Relaxed crystal structures

Ga7AlO12 (P-1), relaxed in r2SCAN+rVV10:
{"group": "P-1", "cell": {"a": 7.459, "b": 7.568, "c": 8.346, "alpha": 72.7, "beta": 75.26, "gamma": 67.47}, "sites": [["Ga", "2i", 0.0273, 0.2913, 0.2879], ["Ga", "2i", 0.094, 0.0902, 0.7047], ["Ga", "2i", 0.163, 0.6583, 0.0445], ["Ga", "2i", 0.2258, 0.4574, 0.4616], ["Ga", "2i", 0.2769, 0.0418, 0.0366], ["Ga", "2i", 0.3432, 0.8437, 0.4544], ["Ga", "2i", 0.4097, 0.4111, 0.7969], ["Al", "2i", 0.4708, 0.2097, 0.2103], ["O", "2i", 0.0368, 0.3104, 0.5265], ["O", "2i", 0.0525, 0.2775, 0.0548], ["O", "2i", 0.1238, 0.8827, 0.6184], ["O", "2i", 0.1246, 0.8681, 0.1311], ["O", "2i", 0.196, 0.4705, 0.6963], ["O", "2i", 0.2214, 0.4358, 0.2197], ["O", "2i", 0.2916, 0.0622, 0.275], ["O", "2i", 0.3109, 0.0204, 0.8038], ["O", "2i", 0.3755, 0.6334, 0.3701], ["O", "2i", 0.3798, 0.6234, 0.8775], ["O", "2i", 0.4486, 0.2216, 0.4367], ["O", "2i", 0.4626, 0.1935, 0.9781]]}

Al2Ge2O7 (C2/c), relaxed in r2SCAN+rVV10:
{"group": "C2/c", "cell": {"a": 7.11, "b": 7.728, "c": 9.695, "beta": 110.47}, "sites": [["Al", "8f", 0.1723, 0.0764, 0.4795], ["Ge", "8f", 0.2422, 0.2513, 0.7949], ["O", "4e", 0, 0.6665, 0.25], ["O", "8f", 0.1007, 0.0812, 0.1039], ["O", "8f", 0.2091, 0.2723, 0.3711], ["O", "8f", 0.2086, 0.4306, 0.0991]]}

Y3AlO6 (Cmc21), relaxed in r2SCAN+rVV10:
{"group": "Cmc2_1", "cell": {"a": 8.792, "b": 11.015, "c": 5.344}, "sites": [["Y", "4a", 0, 0.1034, 0], ["Y", "8b", 0.1925, 0.3941, 0.0447], ["Al", "4a", 0, 0.3057, 0.581], ["O", "4a", 0, 0.2859, 0.2535], ["O", "4a", 0, 0.4554, 0.7064], ["O", "8b", 0.1534, 0.2382, 0.7457], ["O", "8b", 0.1604, 0.0158, 0.2737]]}
